Relaxed structures from a DFT study of H at the coincidence interface of Ru(0001) with two sheets of graphene

They can include metastable forms and reference structures, such as a clean host or a free molecule. Learned potentials proposed many of the starting structures, and made any amorphous part.

A periodic cell (Ru96), relaxed in r2SCAN+rVV10:
96
Lattice="10.7872 0 0 -5.3936 9.342 0 0 0 12.7525" pbc="T T T"
Ru 0 1.557 1.063
Ru 2.697 1.557 1.063
Ru 5.393 1.557 1.063
Ru 8.09 1.557 1.063
Ru -1.349 3.892 1.062
Ru 1.348 3.892 1.063
Ru 4.045 3.892 1.063
Ru 6.742 3.892 1.063
Ru -2.697 6.228 1.063
Ru 0 6.228 1.062
Ru 2.696 6.228 1.063
Ru 5.393 6.228 1.062
Ru -4.045 8.563 1.063
Ru -1.349 8.563 1.063
Ru 1.348 8.563 1.062
Ru 4.045 8.563 1.063
Ru 1.348 0.779 3.188
Ru 4.045 0.779 3.188
Ru 6.742 0.779 3.188
Ru 9.438 0.779 3.188
Ru -0.001 3.115 3.188
Ru 2.696 3.115 3.188
Ru 5.393 3.115 3.188
Ru 8.09 3.115 3.188
Ru -1.349 5.45 3.188
Ru 4.045 5.45 3.188
Ru 1.348 5.45 3.188
Ru 6.741 5.45 3.188
Ru -2.697 7.786 3.188
Ru -0.001 7.785 3.188
Ru 2.696 7.785 3.188
Ru 5.393 7.785 3.188
Ru 0 1.557 5.314
Ru 2.697 1.557 5.314
Ru 5.393 1.557 5.313
Ru 8.09 1.557 5.314
Ru -1.349 3.892 5.313
Ru 1.348 3.892 5.314
Ru 4.045 3.892 5.314
Ru 6.742 3.893 5.314
Ru -2.697 6.228 5.313
Ru 0 6.228 5.314
Ru 2.696 6.228 5.314
Ru 5.394 6.228 5.314
Ru -4.045 8.563 5.314
Ru -1.349 8.564 5.314
Ru 1.348 8.563 5.313
Ru 4.045 8.563 5.314
Ru 1.348 0.779 7.439
Ru 4.045 0.779 7.439
Ru 6.741 0.779 7.439
Ru 9.438 0.779 7.439
Ru 0 3.115 7.439
Ru 2.696 3.115 7.439
Ru 5.393 3.115 7.439
Ru 8.09 3.115 7.439
Ru -1.349 5.45 7.439
Ru 1.348 5.45 7.438
Ru 4.045 5.45 7.439
Ru 6.741 5.45 7.439
Ru -2.697 7.786 7.439
Ru 0 7.785 7.439
Ru 2.696 7.785 7.439
Ru 5.393 7.786 7.439
Ru 0 1.557 9.564
Ru 2.696 1.557 9.565
Ru 5.393 1.557 9.564
Ru 8.09 1.557 9.565
Ru -1.349 3.892 9.564
Ru 1.348 3.892 9.565
Ru 4.045 3.892 9.564
Ru 6.742 3.892 9.564
Ru -2.697 6.228 9.565
Ru 0 6.228 9.565
Ru 2.696 6.228 9.564
Ru 5.393 6.228 9.564
Ru -4.046 8.563 9.564
Ru -1.348 8.563 9.565
Ru 1.348 8.563 9.564
Ru 4.045 8.563 9.564
Ru 1.348 0.779 11.69
Ru 4.045 0.779 11.69
Ru 6.741 0.779 11.69
Ru 9.438 0.779 11.689
Ru -0.001 3.114 11.69
Ru 2.696 3.115 11.69
Ru 5.393 3.115 11.69
Ru 8.09 3.115 11.689
Ru -1.349 5.45 11.69
Ru 4.045 5.45 11.69
Ru 6.741 5.45 11.69
Ru 1.348 5.45 11.689
Ru -2.697 7.786 11.69
Ru -0.001 7.786 11.69
Ru 2.696 7.786 11.69
Ru 5.393 7.786 11.69

A periodic cell (HRu96), relaxed in r2SCAN+rVV10:
97
Lattice="10.7872 0 0 -5.3936 9.342 0 0 0 12.7525" pbc="T T T"
H 5.391 9.34 0.001
Ru -0.003 1.589 1.087
Ru 2.702 1.56 1.069
Ru 5.39 1.555 1.064
Ru 8.08 1.561 1.069
Ru -1.349 3.891 1.065
Ru 1.344 3.891 1.065
Ru 4.041 3.892 1.064
Ru 6.74 3.892 1.064
Ru -2.699 6.228 1.065
Ru -0.002 6.227 1.064
Ru 2.694 6.229 1.065
Ru 5.391 6.218 1.07
Ru -4.019 8.546 1.087
Ru 4.013 8.546 1.087
Ru -1.352 8.562 1.065
Ru 1.347 8.562 1.065
Ru 1.349 0.781 3.195
Ru 4.043 0.778 3.191
Ru 6.737 0.779 3.192
Ru 9.431 0.781 3.195
Ru -0.003 3.117 3.196
Ru 2.695 3.115 3.191
Ru 5.39 3.114 3.191
Ru 8.086 3.115 3.191
Ru -1.352 5.449 3.189
Ru 1.346 5.449 3.189
Ru 4.041 5.448 3.192
Ru 6.739 5.448 3.191
Ru -2.697 7.783 3.196
Ru -0.003 7.785 3.189
Ru 2.691 7.783 3.197
Ru 5.39 7.78 3.196
Ru -0.003 1.556 5.317
Ru 2.695 1.556 5.316
Ru 5.391 1.556 5.316
Ru 8.087 1.556 5.316
Ru -1.352 3.892 5.315
Ru 1.346 3.892 5.315
Ru 4.042 3.891 5.317
Ru 6.739 3.892 5.316
Ru -2.699 6.226 5.316
Ru -0.003 6.227 5.314
Ru 2.693 6.226 5.316
Ru 5.391 6.226 5.316
Ru -4.048 8.562 5.317
Ru -1.35 8.562 5.315
Ru 1.345 8.562 5.316
Ru 4.042 8.562 5.317
Ru 1.345 0.778 7.439
Ru 4.043 0.778 7.44
Ru 6.738 0.778 7.441
Ru 9.435 0.778 7.439
Ru -0.003 3.115 7.44
Ru 2.694 3.114 7.44
Ru 5.39 3.114 7.442
Ru 8.086 3.115 7.441
Ru -1.352 5.449 7.44
Ru 1.345 5.449 7.439
Ru 4.042 5.448 7.441
Ru 6.739 5.448 7.441
Ru -2.699 7.784 7.44
Ru -0.003 7.785 7.439
Ru 2.693 7.784 7.44
Ru 5.39 7.784 7.439
Ru -0.003 1.561 9.56
Ru 2.697 1.558 9.559
Ru 5.391 1.556 9.567
Ru 8.084 1.558 9.56
Ru -1.352 3.893 9.565
Ru 1.346 3.893 9.564
Ru 4.042 3.891 9.567
Ru 6.739 3.892 9.567
Ru -2.699 6.226 9.565
Ru -0.003 6.227 9.566
Ru 2.693 6.226 9.565
Ru 5.391 6.224 9.56
Ru -4.044 8.56 9.56
Ru -1.35 8.562 9.565
Ru 1.344 8.562 9.564
Ru 4.038 8.56 9.561
Ru 1.374 0.795 11.669
Ru 4.04 0.779 11.691
Ru 6.74 0.779 11.691
Ru 9.407 0.795 11.668
Ru -0.003 3.122 11.686
Ru 2.693 3.112 11.691
Ru 5.39 3.114 11.692
Ru 8.087 3.112 11.691
Ru -1.352 5.449 11.692
Ru 1.346 5.449 11.691
Ru 4.043 5.45 11.691
Ru 6.737 5.45 11.691
Ru -2.692 7.78 11.687
Ru -0.003 7.786 11.692
Ru 2.685 7.78 11.686
Ru 5.39 7.752 11.669

A periodic cell (HRu96), relaxed in r2SCAN+rVV10:
97
Lattice="10.7872 0 0 -5.3936 9.342 0 0 0 12.7525" pbc="T T T"
H 1.349 0.78 0.578
Ru -0.081 1.603 1.095
Ru 2.778 1.603 1.095
Ru 5.398 1.553 1.062
Ru 8.087 1.553 1.062
Ru -1.346 3.898 1.062
Ru 1.349 3.891 1.063
Ru 4.043 3.898 1.062
Ru 6.742 3.893 1.061
Ru -2.691 6.227 1.062
Ru 0 6.227 1.062
Ru 2.698 6.228 1.062
Ru 5.388 6.228 1.062
Ru -4.045 8.472 1.094
Ru -1.349 8.564 1.063
Ru 1.349 8.565 1.062
Ru 4.047 8.564 1.064
Ru 1.348 0.779 3.185
Ru 4.055 0.776 3.201
Ru 6.742 0.779 3.19
Ru 9.428 0.777 3.201
Ru -0.003 3.124 3.201
Ru 2.699 3.124 3.201
Ru 5.394 3.116 3.19
Ru 8.089 3.115 3.19
Ru 1.348 5.45 3.189
Ru 6.742 5.449 3.19
Ru -1.349 5.45 3.189
Ru 4.045 5.45 3.189
Ru -2.69 7.779 3.201
Ru 0 7.786 3.189
Ru 2.697 7.786 3.189
Ru 5.386 7.778 3.201
Ru 0 1.557 5.312
Ru 2.697 1.557 5.312
Ru 5.396 1.558 5.316
Ru 8.088 1.558 5.316
Ru -1.35 3.894 5.315
Ru 1.349 3.894 5.314
Ru 4.047 3.894 5.315
Ru 6.742 3.892 5.314
Ru -2.696 6.226 5.316
Ru 0.001 6.228 5.314
Ru 2.696 6.228 5.313
Ru 5.393 6.226 5.316
Ru -4.045 8.564 5.312
Ru -1.346 8.562 5.313
Ru 1.349 8.562 5.314
Ru 4.044 8.562 5.314
Ru 1.348 0.779 7.432
Ru 4.047 0.779 7.437
Ru 6.742 0.778 7.438
Ru 9.437 0.779 7.437
Ru -0.001 3.117 7.437
Ru 2.698 3.116 7.437
Ru 5.394 3.116 7.44
Ru 8.09 3.115 7.44
Ru 6.742 5.449 7.44
Ru -1.348 5.45 7.438
Ru 1.348 5.451 7.438
Ru 4.044 5.45 7.438
Ru -2.696 7.784 7.437
Ru 0.001 7.785 7.438
Ru 2.696 7.785 7.438
Ru 5.393 7.784 7.437
Ru -0.009 1.563 9.552
Ru 2.707 1.562 9.552
Ru 5.395 1.557 9.562
Ru 8.089 1.557 9.562
Ru -1.348 3.894 9.562
Ru 1.349 3.895 9.561
Ru 4.046 3.894 9.562
Ru 6.742 3.892 9.566
Ru -2.695 6.227 9.562
Ru 0.001 6.228 9.565
Ru 2.696 6.229 9.565
Ru 5.393 6.227 9.562
Ru -4.045 8.553 9.552
Ru -1.346 8.562 9.561
Ru 1.349 8.562 9.565
Ru 4.044 8.562 9.561
Ru 1.349 0.78 11.6
Ru 4.051 0.78 11.681
Ru 6.742 0.779 11.687
Ru 9.433 0.78 11.681
Ru -0.003 3.119 11.681
Ru 2.7 3.119 11.68
Ru 5.393 3.114 11.688
Ru 8.092 3.114 11.688
Ru 1.349 5.449 11.69
Ru 4.046 5.45 11.688
Ru -1.349 5.45 11.688
Ru 6.742 5.452 11.688
Ru -2.694 7.781 11.681
Ru -0.001 7.786 11.69
Ru 2.698 7.786 11.69
Ru 5.391 7.78 11.681

A periodic cell (HRu95), relaxed in r2SCAN+rVV10:
96
Lattice="10.7872 0 0 -5.3936 9.342 0 0 0 12.7525" pbc="T T T"
Ru 2.724 1.486 1.137
Ru 5.419 1.484 1.128
Ru 8.114 1.486 1.137
Ru -1.324 3.821 1.137
Ru 1.376 3.822 1.137
Ru 4.073 3.821 1.129
Ru 6.765 3.821 1.129
Ru -2.671 6.156 1.128
Ru 0.026 6.16 1.128
Ru 2.722 6.156 1.128
Ru 5.419 6.154 1.129
Ru -4.02 8.49 1.137
Ru -1.319 8.489 1.128
Ru 1.37 8.489 1.128
Ru 4.071 8.489 1.137
Ru 1.343 0.724 3.239
Ru 9.495 0.725 3.238
Ru 0.026 3.006 3.238
Ru 2.719 3.041 3.244
Ru 8.119 3.04 3.244
Ru 5.419 7.717 3.244
Ru 4.077 0.704 3.255
Ru 6.762 0.705 3.255
Ru 5.419 3.043 3.259
Ru -1.324 5.384 3.254
Ru 1.375 5.384 3.254
Ru 4.071 5.378 3.259
Ru 6.767 5.378 3.259
Ru -2.667 7.71 3.254
Ru 0.025 7.714 3.258
Ru 2.718 7.709 3.255
Ru 0.026 1.485 5.377
Ru 2.716 1.48 5.369
Ru 5.42 1.487 5.381
Ru 8.123 1.481 5.37
Ru -1.315 3.817 5.368
Ru 1.366 3.817 5.369
Ru 4.068 3.819 5.378
Ru 6.771 3.819 5.378
Ru -2.672 6.155 5.381
Ru 0.026 6.154 5.379
Ru 2.724 6.155 5.381
Ru 5.419 6.159 5.379
Ru -4.018 8.499 5.369
Ru -1.324 8.492 5.379
Ru 1.375 8.492 5.379
Ru 4.07 8.499 5.369
Ru 1.372 0.709 7.507
Ru 4.07 0.708 7.504
Ru 6.769 0.708 7.503
Ru 9.468 0.709 7.507
Ru 0.026 3.039 7.507
Ru 2.718 3.04 7.503
Ru 5.42 3.043 7.506
Ru 8.119 3.04 7.503
Ru -1.323 5.375 7.503
Ru 1.375 5.376 7.504
Ru 4.071 5.378 7.506
Ru 6.768 5.378 7.506
Ru -2.673 7.714 7.504
Ru 0.025 7.713 7.504
Ru 2.725 7.714 7.504
Ru 5.419 7.716 7.503
Ru 0.026 1.485 9.644
Ru 2.722 1.484 9.631
Ru 5.419 1.485 9.629
Ru 8.117 1.484 9.632
Ru -1.321 3.821 9.632
Ru 1.373 3.821 9.633
Ru 4.067 3.818 9.633
Ru 6.772 3.819 9.634
Ru -2.671 6.156 9.629
Ru 0.026 6.153 9.629
Ru 2.723 6.156 9.629
Ru 5.42 6.16 9.633
Ru -4.018 8.492 9.632
Ru -1.324 8.493 9.63
Ru 1.377 8.492 9.629
Ru 4.07 8.492 9.632
Ru 0.025 7.713 11.75
Ru 1.38 0.704 11.766
Ru 4.07 0.707 11.756
Ru 6.768 0.707 11.756
Ru 9.459 0.704 11.767
Ru 0.025 3.048 11.768
Ru 2.719 3.04 11.767
Ru 5.419 3.041 11.752
Ru 8.118 3.041 11.767
Ru -1.323 5.377 11.756
Ru 1.374 5.377 11.757
Ru 4.07 5.379 11.752
Ru 6.768 5.379 11.753
Ru -2.672 7.714 11.756
Ru 2.724 7.714 11.757
Ru 5.419 7.716 11.767
H 0.026 1.482 12.748

A periodic cell (C64HRu91), relaxed in r2SCAN+rVV10 with the first 45 atoms held:
156
Lattice="9.4387 2.3355 0 -6.7419 7.0064 0 -5.3935 1.557 21.6788" pbc="T T T"
C 0.652 2.34 15.32
C -6.762 7.011 15.32
C -4.403 7.597 15.32
C -5.752 7.985 15.275
C -1.706 1.754 15.358
C -3.054 2.145 15.386
C -0.696 2.728 15.373
C 3.01 2.925 15.358
C 1.661 3.314 15.373
C -3.391 3.509 15.397
C 5.372 3.507 15.397
C -4.739 3.899 15.386
C 4.023 3.898 15.386
C -5.076 5.262 15.358
C 3.686 5.261 15.397
C -6.424 5.65 15.373
C -4.065 6.236 15.373
C -8.11 7.398 15.373
C -3.393 8.57 15.373
C -1.033 4.089 15.487
C -2.381 4.481 15.474
C 1.326 4.673 15.488
C 2.339 5.649 15.474
C -2.72 5.847 15.488
C 2.005 7.013 15.487
C -2.046 8.182 15.487
C 0.319 8.764 15.488
C -1.033 9.153 15.474
C -0.021 5.062 15.56
C -0.358 6.428 15.624
C -1.71 6.819 15.56
C 0.657 7.403 15.56
Ru -3.054 1.765 18.671
Ru -7.096 4.091 18.667
Ru -4.411 4.089 18.671
Ru -1.71 4.089 18.667
Ru 1.001 4.087 18.668
Ru 3.694 4.088 18.671
Ru -8.449 6.44 18.668
Ru -5.756 6.429 18.675
Ru -3.065 6.421 18.668
Ru -0.358 6.428 18.653
Ru -7.097 8.766 18.675
Ru -4.402 8.759 18.675
Ru -1.707 8.768 18.667
Ru -0.358 0.201 1.163
Ru -1.708 2.537 1.163
Ru 0.99 2.538 1.163
Ru 3.688 2.539 1.163
Ru 6.383 2.539 1.161
Ru -3.056 4.871 1.161
Ru -0.36 4.875 1.164
Ru 2.34 4.873 1.16
Ru 5.035 4.873 1.156
Ru -4.403 7.209 1.163
Ru -1.705 7.209 1.164
Ru 0.99 7.207 1.164
Ru 3.688 7.207 1.163
Ru 0.99 0.981 3.296
Ru -3.055 3.316 3.294
Ru -0.359 3.315 3.292
Ru 2.339 3.319 3.289
Ru 5.036 3.317 3.294
Ru 7.731 3.314 3.289
Ru -4.4 5.651 3.289
Ru -1.705 5.651 3.296
Ru 0.99 5.653 3.296
Ru 3.688 5.651 3.294
Ru -3.055 7.989 3.292
Ru -0.359 7.986 3.296
Ru 2.34 7.987 3.292
Ru -1.713 2.535 5.424
Ru 0.997 2.54 5.418
Ru 3.688 2.545 5.424
Ru 6.383 2.544 5.428
Ru -3.059 4.87 5.428
Ru -0.356 4.868 5.425
Ru 2.344 4.87 5.428
Ru 5.036 4.873 5.427
Ru -7.105 7.213 5.418
Ru -4.404 7.201 5.418
Ru -1.711 7.21 5.426
Ru 0.994 7.212 5.425
Ru 3.693 7.204 5.424
Ru -0.363 3.301 7.531
Ru -5.751 7.986 7.532
Ru -3.065 7.999 7.531
Ru 2.355 7.989 7.53
Ru -1.705 0.98 7.558
Ru -3.043 3.317 7.558
Ru 2.339 3.315 7.558
Ru 5.031 3.304 7.558
Ru -1.713 5.646 7.563
Ru 0.999 5.648 7.564
Ru -4.404 5.652 7.558
Ru 3.68 5.66 7.558
Ru -0.359 7.994 7.564
Ru -1.715 2.549 9.649
Ru 0.966 2.543 9.598
Ru 3.703 2.539 9.649
Ru -5.756 4.858 9.649
Ru -3.075 4.879 9.619
Ru -0.359 4.858 9.569
Ru 2.344 4.851 9.619
Ru 5.036 4.872 9.568
Ru -7.092 7.183 9.598
Ru -4.384 7.226 9.598
Ru -1.716 7.216 9.57
Ru 1.004 7.213 9.57
Ru -0.341 9.557 9.619
H -0.357 6.43 10.465
C -4.401 2.536 11.792
C -5.415 6.62 11.828
C -7.099 8.378 11.827
C -4.734 8.957 11.828
C -1.708 1.763 11.867
C 0.659 2.374 11.855
C 3.022 2.925 11.867
C -3.374 3.522 11.904
C 5.379 3.489 11.905
C -5.078 5.254 11.868
C 3.671 5.267 11.905
C -6.791 6.998 11.855
C -4.374 7.576 11.855
C -2.017 3.137 11.985
C -6.114 4.299 11.987
C 2.652 4.31 11.966
C -3.694 4.882 11.966
C -9.464 7.756 11.966
C -2.375 9.512 11.986
C 0.324 3.721 12.23
C -7.79 6.034 12.23
C -3.039 7.192 12.229
C -1.017 4.104 12.309
C 1.328 4.69 12.328
C -2.703 5.839 12.327
C 1.988 7.017 12.31
C -2.037 8.163 12.31
C 0.308 8.755 12.327
C -1.368 5.449 12.556
C 0.998 6.04 12.556
C -0.697 7.794 12.556
C -0.355 6.428 12.69
Ru -4.403 2.536 20.715
Ru -1.707 2.539 20.711
Ru -5.754 4.869 20.711
Ru -3.055 4.87 20.709
Ru -0.358 4.873 20.705
Ru 2.34 4.872 20.709
Ru -9.798 7.208 20.709
Ru -7.103 7.207 20.711
Ru -4.402 7.204 20.711
Ru -1.705 7.206 20.705
Ru 0.988 7.206 20.705
Ru -5.751 9.544 20.711
Ru -3.051 9.541 20.711

A periodic cell (C64HRu91), relaxed in r2SCAN+rVV10 with the first 45 atoms held:
156
Lattice="9.4387 2.3355 0 -6.7419 7.0064 0 -5.3935 1.557 21.6788" pbc="T T T"
C 0.652 2.34 15.32
C -6.762 7.011 15.32
C -4.403 7.597 15.32
C -5.752 7.985 15.275
C -1.706 1.754 15.358
C -3.054 2.145 15.386
C -0.696 2.728 15.373
C 3.01 2.925 15.358
C 1.661 3.314 15.373
C -3.391 3.509 15.397
C 5.372 3.507 15.397
C -4.739 3.899 15.386
C 4.023 3.898 15.386
C -5.076 5.262 15.358
C 3.686 5.261 15.397
C -6.424 5.65 15.373
C -4.065 6.236 15.373
C -8.11 7.398 15.373
C -3.393 8.57 15.373
C -1.033 4.089 15.487
C -2.381 4.481 15.474
C 1.326 4.673 15.488
C 2.339 5.649 15.474
C -2.72 5.847 15.488
C 2.005 7.013 15.487
C -2.046 8.182 15.487
C 0.319 8.764 15.488
C -1.033 9.153 15.474
C -0.021 5.062 15.56
C -0.358 6.428 15.624
C -1.71 6.819 15.56
C 0.657 7.403 15.56
Ru -3.054 1.765 18.671
Ru -7.096 4.091 18.667
Ru -4.411 4.089 18.671
Ru -1.71 4.089 18.667
Ru 1.001 4.087 18.668
Ru 3.694 4.088 18.671
Ru -8.449 6.44 18.668
Ru -5.756 6.429 18.675
Ru -3.065 6.421 18.668
Ru -0.358 6.428 18.653
Ru -7.097 8.766 18.675
Ru -4.402 8.759 18.675
Ru -1.707 8.768 18.667
Ru -0.361 0.206 1.164
Ru -1.709 2.543 1.162
Ru 0.988 2.543 1.161
Ru 3.686 2.545 1.163
Ru 6.381 2.543 1.159
Ru -3.056 4.876 1.161
Ru -0.36 4.879 1.163
Ru 2.336 4.879 1.16
Ru 5.033 4.878 1.155
Ru -4.405 7.214 1.161
Ru -1.707 7.215 1.161
Ru 0.989 7.211 1.163
Ru 3.686 7.212 1.159
Ru 0.986 0.989 3.294
Ru -3.058 3.323 3.291
Ru -0.362 3.324 3.295
Ru 2.335 3.327 3.29
Ru 5.034 3.325 3.293
Ru 7.728 3.323 3.29
Ru -4.404 5.658 3.289
Ru -1.707 5.659 3.292
Ru 0.988 5.659 3.294
Ru 3.685 5.658 3.294
Ru -3.057 7.998 3.29
Ru -0.361 7.996 3.295
Ru 2.336 7.994 3.292
Ru -1.714 2.545 5.427
Ru 0.988 2.55 5.415
Ru 3.683 2.553 5.427
Ru 6.378 2.553 5.427
Ru -3.06 4.88 5.424
Ru -0.364 4.88 5.426
Ru 2.339 4.882 5.426
Ru 5.033 4.884 5.425
Ru -7.108 7.22 5.423
Ru -4.406 7.218 5.416
Ru -1.714 7.221 5.415
Ru 0.986 7.223 5.424
Ru 3.686 7.216 5.415
Ru -0.366 3.319 7.549
Ru -4.408 5.665 7.54
Ru -5.757 8.002 7.527
Ru -3.057 8.009 7.54
Ru 2.343 7.997 7.536
Ru -1.707 0.988 7.555
Ru -3.049 3.329 7.553
Ru 2.332 3.325 7.55
Ru 5.021 3.325 7.556
Ru -1.715 5.669 7.551
Ru 0.988 5.665 7.565
Ru 3.682 5.674 7.553
Ru -0.372 8.005 7.55
Ru 0.963 2.541 9.597
Ru -1.716 2.578 9.646
Ru -5.731 4.887 9.602
Ru -3.068 4.894 9.604
Ru -0.421 4.868 9.581
Ru 2.375 4.858 9.613
Ru 5.017 4.89 9.579
Ru -7.091 7.193 9.617
Ru -4.393 7.234 9.568
Ru -1.704 7.234 9.579
Ru 0.984 7.282 9.579
Ru -0.343 9.559 9.61
Ru 3.683 2.556 9.664
H 0.957 5.686 10.367
C -1.702 1.617 11.829
C -4.412 2.398 11.82
C 5.381 3.349 11.843
C -5.421 6.466 11.839
C -4.382 7.435 11.796
C -7.092 8.229 11.825
C -4.734 8.821 11.828
C 0.665 2.232 11.877
C 3.02 2.794 11.899
C -2.011 2.991 11.916
C -3.378 3.372 11.863
C -3.705 4.734 11.919
C -5.095 5.102 11.909
C -6.787 6.851 11.894
C -9.457 7.609 11.888
C -2.374 9.373 11.906
C 2.667 4.163 12.142
C 3.677 5.124 12.099
C -3.035 7.045 12.106
C -6.1 4.147 12.2
C -2.698 5.693 12.206
C -2.026 8.007 12.155
C 0.331 3.57 12.274
C -1.01 3.956 12.265
C -7.785 5.883 12.258
C 0.315 8.603 12.263
C -0.692 7.638 12.436
C 1.336 4.532 12.457
C -1.361 5.305 12.45
C 2.005 6.87 12.452
C 1.001 5.891 12.636
C -0.355 6.281 12.621
Ru -4.405 2.538 20.714
Ru -1.708 2.542 20.711
Ru -5.755 4.872 20.711
Ru -3.056 4.872 20.709
Ru -0.359 4.875 20.704
Ru 2.339 4.874 20.708
Ru -9.797 7.21 20.71
Ru -7.103 7.209 20.711
Ru -4.403 7.207 20.708
Ru -1.706 7.207 20.705
Ru 0.988 7.208 20.704
Ru -5.751 9.547 20.71
Ru -3.053 9.544 20.711

A periodic cell (C64HRu91), relaxed in r2SCAN+rVV10 with the first 45 atoms held:
156
Lattice="9.4387 2.3355 0 -6.7419 7.0064 0 -5.3935 1.557 21.6788" pbc="T T T"
C 0.652 2.34 15.32
C -6.762 7.011 15.32
C -4.403 7.597 15.32
C -5.752 7.985 15.275
C -1.706 1.754 15.358
C -3.054 2.145 15.386
C -0.696 2.728 15.373
C 3.01 2.925 15.358
C 1.661 3.314 15.373
C -3.391 3.509 15.397
C 5.372 3.507 15.397
C -4.739 3.899 15.386
C 4.023 3.898 15.386
C -5.076 5.262 15.358
C 3.686 5.261 15.397
C -6.424 5.65 15.373
C -4.065 6.236 15.373
C -8.11 7.398 15.373
C -3.393 8.57 15.373
C -1.033 4.089 15.487
C -2.381 4.481 15.474
C 1.326 4.673 15.488
C 2.339 5.649 15.474
C -2.72 5.847 15.488
C 2.005 7.013 15.487
C -2.046 8.182 15.487
C 0.319 8.764 15.488
C -1.033 9.153 15.474
C -0.021 5.062 15.56
C -0.358 6.428 15.624
C -1.71 6.819 15.56
C 0.657 7.403 15.56
Ru -3.054 1.765 18.671
Ru -7.096 4.091 18.667
Ru -4.411 4.089 18.671
Ru -1.71 4.089 18.667
Ru 1.001 4.087 18.668
Ru 3.694 4.088 18.671
Ru -8.449 6.44 18.668
Ru -5.756 6.429 18.675
Ru -3.065 6.421 18.668
Ru -0.358 6.428 18.653
Ru -7.097 8.766 18.675
Ru -4.402 8.759 18.675
Ru -1.707 8.768 18.667
Ru -0.348 0.2 1.157
Ru -1.698 2.538 1.159
Ru 1.002 2.538 1.16
Ru 3.7 2.538 1.155
Ru 6.394 2.538 1.159
Ru -3.042 4.87 1.159
Ru -0.349 4.871 1.16
Ru 2.352 4.873 1.157
Ru 5.047 4.872 1.152
Ru -4.391 7.207 1.16
Ru -1.695 7.208 1.158
Ru 1.003 7.206 1.157
Ru 3.7 7.206 1.157
Ru 1.008 0.982 3.284
Ru -3.035 3.314 3.292
Ru -0.341 3.316 3.289
Ru 2.358 3.315 3.286
Ru 5.053 3.315 3.288
Ru 7.749 3.313 3.285
Ru -1.688 5.649 3.291
Ru 1.011 5.649 3.286
Ru 3.709 5.648 3.285
Ru -4.384 5.65 3.284
Ru -3.036 7.987 3.287
Ru -0.341 7.984 3.281
Ru 2.358 7.984 3.288
Ru -1.681 2.531 5.416
Ru 1.019 2.535 5.418
Ru 3.711 2.537 5.421
Ru 6.402 2.532 5.418
Ru -3.035 4.87 5.416
Ru -0.328 4.873 5.418
Ru 2.372 4.867 5.417
Ru 5.056 4.866 5.421
Ru -7.071 7.208 5.408
Ru -4.378 7.211 5.41
Ru -1.681 7.213 5.416
Ru 1.011 7.21 5.409
Ru 3.71 7.198 5.413
Ru -1.685 0.964 7.519
Ru -4.383 5.658 7.514
Ru 1.039 5.653 7.525
Ru -5.722 7.986 7.534
Ru -3.027 7.977 7.547
Ru -0.326 7.982 7.546
Ru 2.369 7.98 7.523
Ru -3.03 3.308 7.554
Ru -0.326 3.312 7.551
Ru 2.358 3.319 7.55
Ru 5.076 3.309 7.551
Ru -1.678 5.658 7.555
Ru 3.72 5.652 7.552
Ru -1.68 2.51 9.572
Ru 1.029 2.516 9.606
Ru 3.729 2.523 9.57
Ru 2.36 4.839 9.633
Ru -5.695 4.88 9.616
Ru -3.032 4.894 9.562
Ru -0.314 4.889 9.554
Ru 5.053 4.877 9.606
Ru -7.08 7.209 9.557
Ru -4.376 7.223 9.594
Ru -1.66 7.209 9.595
Ru 1.044 7.179 9.595
Ru -0.323 9.546 9.65
H -1.67 4.105 10.429
C 3.912 2.557 11.805
C 4.934 3.553 11.842
C 3.235 5.293 11.839
C -5.848 6.653 11.816
C 2.9 6.66 11.824
C -7.208 7.07 11.785
C 1.208 8.405 11.822
C 1.536 2.001 11.914
C 2.553 2.964 11.864
C 6.291 3.167 11.908
C 2.201 4.338 11.933
C 4.619 4.921 11.893
C -5.497 5.278 11.875
C 1.52 7.034 11.88
C -4.83 7.619 11.877
C -0.145 8.793 11.887
C -0.8 1.424 12.101
C -3.495 7.22 12.136
C -1.154 7.8 12.104
C -2.49 8.193 12.052
C -2.138 1.814 12.165
C 0.206 2.393 12.208
C -4.157 4.893 12.225
C -3.823 3.541 12.27
C 0.869 4.72 12.296
C 0.531 6.074 12.274
C -3.16 5.87 12.383
C -0.809 6.46 12.412
C -2.487 3.15 12.467
C -0.123 3.74 12.476
C -1.475 4.121 12.633
C -1.815 5.491 12.591
Ru -4.397 2.536 20.714
Ru -1.702 2.538 20.711
Ru -5.748 4.869 20.711
Ru -3.05 4.87 20.708
Ru -0.353 4.873 20.702
Ru 2.345 4.871 20.707
Ru -9.792 7.208 20.707
Ru -7.097 7.207 20.71
Ru -4.397 7.204 20.707
Ru -1.7 7.205 20.701
Ru 0.993 7.206 20.704
Ru -5.745 9.544 20.707
Ru -3.046 9.541 20.709
